Relaxed structures: amorphous SiO2/HfO2 with an oxide layer of 50% B and 50% Te

Each slab has the added oxide between SiO2 below and HfO2 above. Learned potentials melted, quenched and relaxed it. DFT then relaxed only its middle, for up to 12 steps.

A slab (B4Hf24O110Si24Te4), relaxed in r2SCAN:
166
Lattice="10.5 0 0 0 10.5 0 0 0 29" pbc="T T F"
O 2.688 8.373 5.061
O 5.634 8.903 5.1
O 8.114 7.74 5.158
O 8.917 5.226 5.393
O 0.233 7.231 5.382
O 9.83 2.774 5.605
O 2.514 5.866 5.73
O 7.098 3.295 5.809
Si 9.237 6.753 5.821
Si 4.132 8.754 5.762
O 1.936 1.716 5.881
Si 1.753 7.309 5.908
Si 7.04 8.724 5.904
O 4.581 2.198 6.07
Si 8.638 3.799 6.106
O 4.945 4.82 6.051
O 7.721 10.191 6.124
Si 0.407 1.832 6.432
O 3.812 10.216 6.37
O 10.269 0.332 6.477
Si 5.612 3.394 6.474
Si 3.354 1.25 6.582
Si 3.883 5.871 6.626
O 4.424 7.41 6.65
Si 8.854 0.055 7.236
O 9.16 6.843 7.443
O 6.888 8.104 7.426
O 1.863 7.658 7.527
O 8.757 3.938 7.733
O 0.353 2.418 7.971
O 8.46 1.379 8.086
O 5.71 3.415 8.079
O 3.043 1.366 8.15
O 3.432 5.638 8.181
Si 8.254 7.881 8.298
O 9.001 9.326 8.281
Si 9.342 2.672 8.564
Si 2.546 6.866 8.806
O 3.608 7.992 9.368
Si 2.741 1.758 9.704
Si 5.481 3.075 9.652
O 8.058 7.326 9.766
O 1.595 6.344 9.966
O 6.319 1.748 10.103
O 3.979 2.699 10.077
O 9.42 2.901 10.156
O 1.52 2.638 10.335
O 5.697 9.633 10.312
O 2.577 0.291 10.442
O 5.869 4.38 10.497
O 0.89 8.731 10.776
O 0.023 0.668 11.015
Te 4.348 8.5 11.045
Si 6.163 0.523 11.139
Si 0.119 2.301 11.084
O 5.322 6.89 11.11
Si 0.986 7.165 11.235
Si 8.515 6.972 11.269
Si 1.31 10.206 11.317
O 10.036 6.505 11.421
Si 6.013 5.485 11.653
O 7.594 5.781 11.79
O 7.534 0.305 11.925
O 8.301 8.296 12.166
O 5.002 0.707 12.284
O 1.897 7.065 12.528
O 0.004 2.797 12.614
O 1.622 10.189 12.873
O 5.436 5.094 13.092
Te 8.851 9.858 13.071
O 5.152 9.013 13.286
B 5.201 10.391 13.385
Te 3.369 6.84 13.925
O 2.167 2.592 14.08
Si 0.557 2.681 14.156
O 10.194 8.702 14.196
O 6.663 3.029 14.42
O 7.777 9.249 14.517
O 5.582 0.314 14.614
O 2.331 5.496 14.677
O 7.934 6.032 14.667
O 10.431 1.343 14.91
B 3.041 1.927 14.908
Hf 6.298 5.042 14.941
Hf 1.452 9.783 14.858
O 0.21 4.017 15.011
O 2.727 8.255 14.975
O 2.843 0.639 15.217
O 4.126 2.686 15.333
O 5.118 6.784 15.267
Hf 8.986 7.498 15.391
Hf 5.94 8.744 15.405
Si 1.073 5.22 15.724
Te 5.878 2.111 15.85
O 0.057 6.469 15.928
O 7.492 7.954 16.634
O 6.124 3.943 16.749
O 0.555 9.813 16.715
Hf 10.001 1.214 16.977
O 5.569 9.608 17.03
O 1.798 4.936 17.11
O 1.189 2.203 17.34
O 8.566 2.552 17.414
O 8.419 10.454 17.948
O 2.974 0.123 18.169
O 2.519 7.579 18.331
Hf 6.886 9.008 18.471
Hf 1.564 9.315 18.55
Hf 7.148 3.126 18.698
O 5.554 1.898 18.886
Si 1.361 2.247 18.979
Hf 1.474 5.476 18.97
O 5.931 7.013 18.98
O 0.342 0.893 19.13
B 7.143 6.367 19.145
O 8.208 7.334 19.115
O 7.329 5.059 19.326
O 0.8 3.686 19.413
O 10.367 6.451 19.391
B 9.596 7.544 19.444
O 10.137 8.816 19.432
Hf 4.169 0.634 19.645
O 5.16 9.351 19.595
Hf 3.972 7.627 19.82
Hf 9.013 0.346 19.888
O 2.609 1.99 20.01
O 8.042 2.099 20.164
O 2.944 5.868 20.235
O 2.68 9.215 20.309
O 7.668 9.498 20.302
O 3.978 0.501 21.93
O 9.227 0.503 21.929
O 3.973 4.011 21.927
O 9.224 4.003 21.93
O 3.979 7.503 21.927
O 9.228 7.506 21.927
O 1.451 0.505 22.125
O 6.701 0.504 22.121
O 1.448 4.004 22.125
O 6.698 4.005 22.124
O 1.454 7.506 22.119
O 6.703 7.506 22.126
Hf 2.564 2.255 22.414
Hf 7.815 2.255 22.413
Hf 2.567 5.755 22.411
Hf 7.815 5.755 22.413
Hf 2.57 9.256 22.413
Hf 7.82 9.255 22.414
Hf 5.235 0.503 23.511
Hf 10.482 0.502 23.513
Hf 5.227 4.005 23.511
Hf 10.478 4.003 23.513
Hf 5.232 7.504 23.513
Hf 10.485 7.504 23.509
O 1.128 2.253 23.94
O 3.938 2.26 23.882
O 6.378 2.253 23.936
O 9.187 2.255 23.886
O 1.128 5.755 23.934
O 3.935 5.758 23.888
O 6.377 5.753 23.938
O 9.188 5.758 23.884
O 1.135 9.253 23.936
O 3.943 9.254 23.887
O 6.384 9.256 23.939
O 9.194 9.256 23.887

A slab (B4Hf24O110Si24Te4), relaxed in r2SCAN:
166
Lattice="10.5 0 0 0 10.5 0 0 0 29" pbc="T T F"
O 8.064 9.692 5.032
O 6.904 7.275 5.274
O 8.141 2.042 5.474
O 1.685 6.778 5.543
O 9.667 7.594 5.548
O 1.143 9.414 5.537
O 4.306 6.373 5.67
Si 8.178 8.204 5.737
O 1.596 1.596 5.851
O 2.412 4.269 5.911
Si 8.206 0.493 6.027
Si 0.683 7.931 6.071
O 10.346 3.455 6.226
Si 2.838 5.842 6.197
Si 5.647 7.048 6.326
Si 0.858 0.258 6.419
O 9.749 0.4 6.541
Si 1.409 3.101 6.484
Si 8.802 3.103 6.55
O 8.108 4.556 6.725
O 6.993 0.261 7.122
O 5.395 8.51 7.055
O 7.948 8.412 7.358
O 6.148 6.028 7.474
O 0.767 7.976 7.702
O 2.857 6.079 7.791
Si 6.639 9.309 7.79
O 8.52 2.298 7.947
O 1.36 10.481 7.942
Si 7.375 5.182 8.042
O 1.627 2.932 8.071
Si 0.899 9.18 8.792
O 8.52 5.963 8.932
O 6.852 3.969 8.976
Si 7.922 2.813 9.349
Si 2.386 5.68 9.305
O 6.233 9.364 9.3
O 4.106 1.989 9.39
Si 2.619 2.707 9.364
O 0.737 5.71 9.427
O 9.881 9.484 9.351
O 2.969 4.232 9.707
O 6.902 1.677 9.863
O 1.745 8.89 10.165
O 9.069 3.505 10.251
Si 5.38 1.851 10.439
O 3.15 6.57 10.44
O 1.698 1.987 10.502
Te 9.592 5.54 10.456
Si 9.28 9.06 10.8
O 9.241 7.447 10.928
Si 6.32 9.697 10.861
O 5.272 0.395 11.174
O 7.906 9.8 11.194
O 5.412 2.991 11.578
B 3.497 5.986 11.635
O 5.735 8.455 11.649
Si 1.432 9.211 11.756
O 10.365 9.589 11.901
Si 1.837 1.571 12.06
O 2.269 0.021 12.205
O 2.612 5.135 12.261
O 4.681 6.211 12.259
O 3.005 2.495 12.735
O 1.694 7.967 12.791
O 0.514 1.909 12.941
Si 5.411 7.515 12.888
O 7.004 1.094 13.381
Si 2.825 4.012 13.412
Hf 5.428 2.6 13.508
O 6.883 7.081 13.465
O 4.462 8.22 13.967
B 6.243 0.332 14.121
O 1.409 4.056 14.197
Si 0.433 2.755 14.333
O 4.153 4.034 14.281
O 4.916 0.692 14.357
O 6.812 3.51 14.471
O 9.446 3.228 14.553
O 8.298 5.586 14.599
B 7.13 6.294 14.561
Te 1.729 7.469 14.677
O 6.589 9.697 14.863
Te 8.541 9.404 14.958
Si 8.168 4.037 15.12
O 0.017 7.808 15.346
O 2.39 9.049 15.355
O 6.196 6.156 15.545
O 1.037 1.909 15.562
Hf 4.367 9.486 15.558
O 8.759 0.385 16.069
O 3.267 0.651 16.319
O 8.198 8.166 16.281
B 5.449 6.514 16.598
O 4.538 7.521 16.617
O 8.178 3.978 16.712
Si 1.797 1.161 16.759
O 0.804 0.123 17.441
O 4.987 9.704 17.532
Hf 9.764 7.585 17.567
O 5.589 5.724 17.761
O 0.122 5.702 17.862
Hf 9.346 0.709 17.991
O 5.242 2.556 18.012
O 1.263 7.962 17.976
O 2.346 2.062 18.075
O 10.15 2.657 18.121
Hf 4.171 0.833 18.306
Te 3.877 4.42 18.288
Hf 9.122 4.461 18.365
O 3.11 6.18 18.393
O 8.22 6.47 18.529
O 9.476 9.31 18.532
Hf 3.803 8.135 18.672
O 7.775 1.303 18.98
O 2.898 9.986 19.101
Hf 0.987 9.331 19.521
Hf 6.436 2.479 19.631
Hf 1.011 2.648 19.61
O 2.424 4.17 19.608
Hf 6.577 6.04 19.582
Hf 1.342 6.198 19.588
O 7.581 4.21 19.664
O 5.038 4.449 19.887
O 5.27 7.602 19.883
O 0.125 0.787 19.969
O 5.038 1.01 20.09
O 10.412 4.325 20.079
O 10.376 7.583 20.078
O 2.466 7.798 20.174
O 1.066 2.524 21.709
O 6.322 2.521 21.717
O 1.07 6.02 21.709
O 6.321 6.014 21.713
O 1.066 9.517 21.708
O 6.315 9.524 21.715
O 3.791 2.52 21.902
O 9.042 2.524 21.913
O 3.794 6.02 21.91
O 9.043 6.024 21.905
O 3.79 9.523 21.91
O 9.036 9.52 21.9
Hf 4.906 0.772 22.2
Hf 10.152 0.77 22.189
Hf 4.908 4.269 22.197
Hf 10.157 4.274 22.194
Hf 4.904 7.771 22.197
Hf 10.156 7.774 22.19
Hf 2.318 2.52 23.293
Hf 7.57 2.521 23.303
Hf 2.318 6.019 23.296
Hf 7.571 6.02 23.298
Hf 2.315 9.52 23.295
Hf 7.569 9.52 23.297
O 1.019 0.77 23.661
O 3.461 0.775 23.721
O 6.272 0.774 23.676
O 8.714 0.766 23.717
O 1.02 4.276 23.671
O 3.463 4.266 23.716
O 6.273 4.27 23.675
O 8.716 4.276 23.721
O 1.023 7.772 23.665
O 3.464 7.77 23.721
O 6.275 7.77 23.667
O 8.717 7.773 23.718

A slab (B4Hf24O110Si24Te4), relaxed in r2SCAN:
166
Lattice="10.5 0 0 0 10.5 0 0 0 29" pbc="T T F"
O 3.106 8.949 5.092
O 0.48 10.253 5.121
O 5.95 8.423 5.243
O 4.925 0.256 5.572
O 8.492 9.428 5.679
O 8.967 1.576 5.821
Si 4.584 9.181 5.769
Si 1.683 9.349 5.815
O 7.892 6.78 5.918
Si 9.61 0.079 5.999
Si 7.364 8.308 6.087
O 0.907 7.991 6.208
O 6.48 2.259 6.335
O 8.209 4.13 6.511
O 10.202 5.732 6.63
Si 8.014 2.541 6.743
Si 5.309 1.259 6.776
Si 8.597 5.654 6.862
O 3.987 2.076 7.145
O 2.145 10.183 7.127
Si 0.682 6.831 7.286
O 4.511 8.769 7.364
O 10.131 0.107 7.556
O 2.105 6.207 7.658
O 7.072 8.589 7.67
O 5.833 0.377 8.039
Si 1.116 0.447 8.12
O 1.533 2.036 8.105
O 8.243 2.182 8.315
Si 3.064 2.583 8.343
Si 5.747 9.278 8.309
O 3.358 4.165 8.411
O 8.265 6.064 8.412
O 0.012 7.313 8.691
Si 2.675 5.5 8.978
Si 9.12 7.052 9.468
O 1.371 0.066 9.619
O 3.806 6.462 9.57
O 3.682 2.003 9.747
Si 8.895 2.035 9.763
O 5.259 8.709 9.787
O 9.412 0.525 9.919
O 8.464 8.49 9.931
O 9.979 3.223 9.952
O 1.565 4.859 10.046
Si 4.001 7.829 10.4
O 2.59 8.602 10.438
Si 9.087 9.727 10.807
O 7.804 2.13 10.933
Si 0.641 3.813 10.931
O 9.528 6.4 10.881
Si 1.532 9.704 10.94
Si 4.623 2.198 11.044
O 5.436 3.636 11.045
O 5.663 0.964 11.182
O 0.034 9.201 11.376
O 1.341 2.518 11.578
O 4.168 7.334 11.94
O 8.029 10.251 11.933
Te 7.089 4.074 11.958
O 2.153 0.088 12.13
Si 6.998 1.07 12.169
O 0.002 4.581 12.216
Si 10.444 6.214 12.249
O 1.52 6.659 12.197
O 3.736 2.17 12.394
Si 2.225 1.652 12.626
Si 2.968 6.77 12.953
O 7.077 2.532 13.089
O 6.398 5.203 13.27
O 9.689 6.881 13.494
O 6.265 0.375 13.576
Te 4.84 9.565 13.619
O 3.541 5.479 13.672
O 2.749 8.069 13.962
Te 7.983 7.829 14.086
O 1.837 1.672 14.168
O 5.898 8.35 14.586
Hf 5.064 4.752 14.846
O 8.834 9.299 14.88
O 4.125 0.034 15.048
O 4.893 2.876 15.055
O 9.896 0.844 15.34
B 8.733 0.131 15.414
O 1.305 6.603 15.531
Si 2.147 7.986 15.502
O 8.105 6.891 15.725
O 7.565 0.638 15.844
Hf 1.26 0.845 15.854
Hf 5.687 1.221 15.88
O 1.1 9.188 15.886
O 0.166 4.529 16.025
O 6.913 4.763 16.019
B 1.025 5.515 16.293
B 7.835 5.686 16.352
O 3.422 8.084 16.439
O 4.193 5.43 16.475
O 1.511 2.312 17.228
O 5.043 0.152 17.526
O 5.854 2.407 17.524
O 1.629 5.385 17.576
O 8.509 5.435 17.552
O 2.123 10.463 17.746
O 9.033 2.703 17.82
O 9.475 10.355 17.821
Hf 0.241 3.674 17.927
Te 3.949 4.207 17.949
Hf 0.493 9.149 18.147
Hf 3.919 9.052 18.088
Hf 7.247 3.73 18.211
O 5.567 4.734 18.63
O 10.447 7.324 18.692
O 5.575 8.284 18.743
O 2.31 8.127 18.949
Hf 5.482 1.158 19.303
Hf 9.144 1.159 19.302
B 6.74 8.722 19.254
Hf 2.133 1.2 19.41
O 3.785 2.308 19.442
Hf 1.717 6.333 19.422
Hf 8.841 6.296 19.443
O 7.777 7.868 19.351
O 0.369 2.25 19.545
O 7.303 2.086 19.564
O 3.281 5.096 19.564
O 0.139 4.958 19.739
O 6.968 10.033 19.713
O 3.779 10.277 19.839
O 7.657 4.755 19.892
O 0.403 10.179 19.872
O 2.011 0.892 21.494
O 5.512 0.891 21.498
O 9.012 0.892 21.498
O 2.013 6.144 21.504
O 5.513 6.139 21.501
O 9.016 6.144 21.5
O 2.016 3.616 21.693
O 5.515 3.613 21.695
O 9.016 3.616 21.698
O 2.016 8.864 21.696
O 5.516 8.863 21.692
O 9.014 8.864 21.695
Hf 0.265 4.731 21.985
Hf 3.766 4.73 21.983
Hf 7.265 4.728 21.983
Hf 0.264 9.979 21.979
Hf 3.766 9.977 21.978
Hf 7.266 9.979 21.981
Hf 2.015 2.141 23.08
Hf 5.514 2.141 23.084
Hf 9.015 2.141 23.084
Hf 2.014 7.393 23.088
Hf 5.514 7.392 23.085
Hf 9.014 7.392 23.085
O 3.764 0.845 23.449
O 0.264 0.846 23.451
O 7.266 0.845 23.455
O 0.268 3.286 23.508
O 3.765 3.287 23.508
O 7.263 3.286 23.51
O 0.264 6.097 23.459
O 3.766 6.096 23.457
O 7.265 6.096 23.454
O 0.264 8.54 23.508
O 3.766 8.538 23.509
O 7.263 8.537 23.509

A slab (B4Hf24O110Si24Te4), relaxed in r2SCAN:
166
Lattice="10.5 0 0 0 10.5 0 0 0 29" pbc="T T F"
O 5.563 3.87 5.039
O 8.309 4.967 5.053
O 2.836 3.386 5.273
O 0.028 6.51 5.312
O 0.514 9.245 5.428
O 0.252 3.848 5.536
O 1.137 1.319 5.731
Si 7.028 4.199 5.741
Si 9.777 5.136 5.775
O 6.629 0.207 5.933
O 7.637 2.713 5.949
Si 4.324 3.213 5.915
O 9.182 0.542 5.952
O 4.456 1.588 6.044
Si 1.472 2.885 6.009
Si 0.607 7.782 6.143
O 4.326 9.26 6.092
Si 0.201 0.11 6.263
Si 7.81 1.194 6.449
Si 5.103 0.162 6.485
O 2.194 7.564 6.461
O 6.644 5.121 7.036
Si 3.623 8.075 7.031
O 4.559 6.758 7.245
O 4.365 4.037 7.337
O 9.522 5.233 7.362
O 10.154 7.907 7.466
O 1.792 2.909 7.601
Si 5.218 5.362 7.804
O 0.399 10.289 7.885
O 5.194 0.178 8.093
O 7.838 1.337 8.05
O 3.38 8.829 8.457
Si 10.381 8.952 8.698
Si 9.704 4.586 8.879
Si 4.713 9.5 9.104
Si 1.579 2.663 9.165
O 8.285 3.839 9.163
O 5.892 8.37 9.224
Si 7.628 2.348 9.341
O 0.103 3.283 9.325
O 5.461 5.766 9.377
O 1.011 8.143 9.51
O 9.177 9.419 9.716
O 1.799 1.162 9.776
O 6.123 2.807 9.822
O 10.347 5.802 9.774
O 2.627 3.564 9.962
Si 6.136 7.051 10.207
Si 0.936 6.821 10.435
O 4.073 10.2 10.402
O 8.268 1.371 10.486
O 2.378 6.063 10.6
O 7.603 6.529 10.68
Si 8.371 10.296 10.849
Si 2.655 0.332 10.891
Si 2.871 4.607 11.143
Si 5.809 3.522 11.29
O 6.982 9.67 11.344
O 4.423 4.392 11.5
O 1.732 9.68 11.548
B 7.984 5.472 11.604
O 5.475 7.662 11.579
O 7.008 4.46 11.748
O 0.684 7.522 11.905
O 3.156 1.356 12.033
O 9.318 10.324 12.242
O 5.696 2.218 12.259
O 9.13 5.426 12.251
B 1.098 8.756 12.315
O 1.961 4.309 12.496
Si 5.99 8.908 12.543
Si 4.566 1.244 12.853
O 5.056 10.199 12.959
Te 0.431 4.134 13.61
O 0.8 9.072 13.638
O 7.288 8.871 13.695
O 5.102 7.832 13.853
Te 8.765 9.974 14.003
O 4.177 1.785 14.306
O 8.081 1.25 14.377
O 1.166 2.675 14.626
O 1.047 5.382 14.895
O 2.576 7.805 15.106
Si 1.45 9.06 15.126
O 2.282 10.413 15.369
B 7.254 1.508 15.483
Te 4.451 8.185 15.509
Hf 2.744 1.86 15.567
O 6.354 0.5 15.778
O 3.322 3.829 16.19
O 4.415 6.429 16.177
O 0.311 8.707 16.179
O 7.372 2.579 16.287
Hf 2.494 5.674 16.257
B 5.466 0.629 16.829
O 4.548 1.632 16.915
O 1.852 6.905 17.721
O 2.033 1.973 17.788
O 5.569 10.189 17.813
O 9.345 1.929 18.114
O 9.289 4.438 18.083
O 2.096 4.519 18.144
O 9.151 7.226 18.124
O 2.04 9.673 18.111
O 9.068 9.695 18.09
Hf 3.829 3.215 18.156
Hf 7.641 3.159 18.193
O 5.704 4.114 18.172
Hf 0.525 8.415 18.201
Te 7.617 8.369 18.311
Hf 0.448 3.088 18.541
O 7.218 1.585 19.43
O 4.074 6.751 19.429
Hf 2.233 0.411 19.545
O 3.991 1.676 19.527
O 7.211 6.839 19.536
Hf 9.226 0.537 19.604
Hf 9.234 5.748 19.63
Hf 2.252 5.933 19.621
Hf 5.492 0.38 19.688
Hf 5.583 5.532 19.673
O 0.468 6.923 19.829
O 0.519 1.646 19.926
O 7.37 9.488 19.969
O 0.316 9.631 20.034
O 3.852 4.293 20.059
O 0.376 4.368 20.121
O 7.526 4.356 20.064
O 3.902 9.699 20.16
O 2.149 0.236 21.73
O 5.653 0.234 21.729
O 9.152 0.238 21.73
O 2.158 5.487 21.743
O 5.656 5.486 21.743
O 9.159 5.491 21.75
O 2.153 2.96 21.935
O 5.656 2.959 21.932
O 9.155 2.963 21.938
O 2.157 8.207 21.927
O 5.655 8.205 21.928
O 9.156 8.21 21.936
Hf 0.406 4.078 22.231
Hf 3.905 4.075 22.224
Hf 7.405 4.077 22.229
Hf 0.407 9.325 22.212
Hf 3.906 9.323 22.21
Hf 7.404 9.323 22.214
Hf 2.152 1.485 23.318
Hf 5.653 1.485 23.317
Hf 9.152 1.485 23.319
Hf 2.159 6.74 23.325
Hf 5.656 6.739 23.326
Hf 9.158 6.742 23.332
O 0.401 0.19 23.687
O 3.903 0.192 23.681
O 7.402 0.19 23.686
O 3.903 2.633 23.747
O 0.413 5.444 23.707
O 3.908 5.443 23.698
O 7.406 5.444 23.704
O 0.41 7.888 23.745
O 3.907 7.888 23.746
O 7.404 7.887 23.747
O 0.403 2.631 23.753
O 7.402 2.632 23.751

A slab (B4Hf24O110Si24Te4), relaxed in r2SCAN:
166
Lattice="10.5 0 0 0 10.5 0 0 0 29" pbc="T T F"
O 8.124 0.929 5.048
O 9.106 3.44 5.248
O 7.974 6.078 5.192
O 0.269 1.223 5.32
O 7.489 8.835 5.265
O 5.513 0.102 5.361
Si 9.298 1.867 5.686
Si 7.098 10.354 5.71
O 2.879 0.58 5.86
Si 7.268 7.373 5.945
O 4.642 2.486 5.953
Si 8.251 4.642 5.97
O 5.643 7.14 5.985
O 1.047 9.253 6.125
Si 1.318 0.357 6.24
Si 4.408 0.924 6.244
O 6.774 4.021 6.17
O 4.247 4.987 6.207
O 2.831 7.26 6.304
Si 5.257 3.793 6.639
Si 4.265 6.544 6.627
Si 1.547 7.996 7.031
O 7.22 0.104 7.322
O 9.171 1.807 7.306
O 0.276 7.023 7.313
O 9.016 5.047 7.36
O 8.074 7.434 7.379
O 4.71 0.629 7.834
O 1.049 0.831 7.777
Si 9.333 6.546 7.934
O 5.75 8.758 8.138
O 4.401 6.579 8.249
O 5.366 3.629 8.252
O 2.059 8.61 8.438
Si 6.03 10.327 8.375
Si 10.263 1.562 8.459
O 2.837 3.448 8.812
O 0.185 3.059 8.913
Si 5.132 7.686 9.152
Si 4.318 3.549 9.454
O 9.387 6.626 9.552
O 9.745 0.653 9.699
Si 1.494 3.498 9.72
O 6.402 0.076 9.923
Si 2.54 8.773 9.957
O 6.257 7.055 10.093
O 4.126 8.527 10.092
O 1.377 5 10.264
O 4.556 2.258 10.403
O 4.428 4.843 10.431
O 2.227 10.262 10.474
O 1.913 7.587 10.834
O 1.639 2.422 10.912
O 9.755 8.786 10.977
Si 9.435 7.189 11.089
Si 9.655 10.398 11.149
Si 1.578 6.124 11.406
Si 1.844 0.941 11.525
Si 6.642 10.391 11.53
Si 6.485 7.271 11.685
O 8.208 0.212 11.813
O 8.049 6.927 11.885
Si 4.509 2.025 12.005
Si 4.341 5.067 12.035
O 0.065 6.381 11.967
O 6.266 8.87 12.026
O 0.385 0.459 12.082
O 5.753 1.016 12.326
O 2.818 5.618 12.364
O 5.446 6.221 12.429
O 3.163 1.202 12.462
O 4.582 3.548 12.678
O 7.885 3.721 14.241
O 8.549 6.15 14.792
Te 9.701 4.662 14.891
Te 6.702 2.604 15.137
O 0.703 6.056 15.118
O 7.162 10.297 15.234
O 2.183 0.704 15.275
O 7.299 7.932 15.438
Te 3.744 9.936 15.361
B 8.457 7.221 15.675
B 6.668 9.09 15.703
B 8.24 0.359 15.945
O 8.138 1.743 16.08
Te 2.207 6.253 16.228
O 4.205 1.097 16.254
B 2.779 1.425 16.3
O 5.497 9.105 16.421
O 9.243 10.169 16.45
O 6.128 3.671 16.531
O 2.693 8.932 16.508
O 9.469 4.142 16.642
O 2.283 4.461 16.632
O 9.347 7.491 16.628
O 2.229 2.074 17.298
O 1.475 6.937 17.866
Hf 9.187 8.896 18.04
O 4.134 5.084 18.39
O 7.619 5.192 18.415
O 7.423 7.842 18.396
O 7.527 10.278 18.387
Hf 5.889 4.026 18.534
O 4.216 7.696 18.458
O 0.6 9.718 18.536
O 4.024 10.197 18.549
Hf 2.562 3.667 18.561
Hf 9.186 3.834 18.642
Hf 2.472 8.801 18.622
O 0.63 4.446 18.773
Hf 5.79 8.988 18.767
O 4.493 2.634 19.036
O 7.326 2.744 19.196
O 9.669 1.961 19.297
O 9.611 7.389 19.607
Hf 0.599 0.703 19.938
Hf 7.781 0.953 19.927
O 2.11 2.09 19.902
Hf 0.708 6.15 19.91
Hf 7.675 6.508 19.933
Hf 3.909 1.019 19.998
Hf 4.14 6.368 19.997
O 2.296 7.456 20.178
O 5.879 7.628 20.326
O 5.869 0.004 20.365
O 2.504 4.916 20.415
O 5.875 5.034 20.389
O 9.285 4.958 20.42
O 2.364 10.105 20.437
O 9.327 10.197 20.469
O 0.619 0.873 22.081
O 4.119 0.88 22.077
O 7.619 0.88 22.079
O 0.623 6.123 22.084
O 4.12 6.131 22.082
O 7.619 6.132 22.084
O 0.621 3.597 22.275
O 4.12 3.605 22.278
O 7.623 3.606 22.272
O 0.62 8.847 22.265
O 4.121 8.854 22.279
O 7.619 8.854 22.278
Hf 2.37 4.718 22.567
Hf 5.871 4.723 22.563
Hf 9.373 4.721 22.566
Hf 2.369 9.967 22.559
Hf 5.869 9.97 22.564
Hf 9.37 9.969 22.56
Hf 0.619 2.129 23.666
Hf 4.119 2.132 23.663
Hf 7.62 2.136 23.662
Hf 0.62 7.384 23.664
Hf 4.119 7.382 23.668
Hf 7.619 7.386 23.669
O 2.368 0.837 24.031
O 5.867 0.842 24.034
O 9.369 0.839 24.032
O 2.372 6.09 24.038
O 5.868 6.091 24.037
O 9.37 6.092 24.037
O 2.368 3.279 24.095
O 5.872 3.283 24.087
O 9.37 3.281 24.092
O 2.365 8.532 24.09
O 5.87 8.534 24.096
O 9.373 8.534 24.088
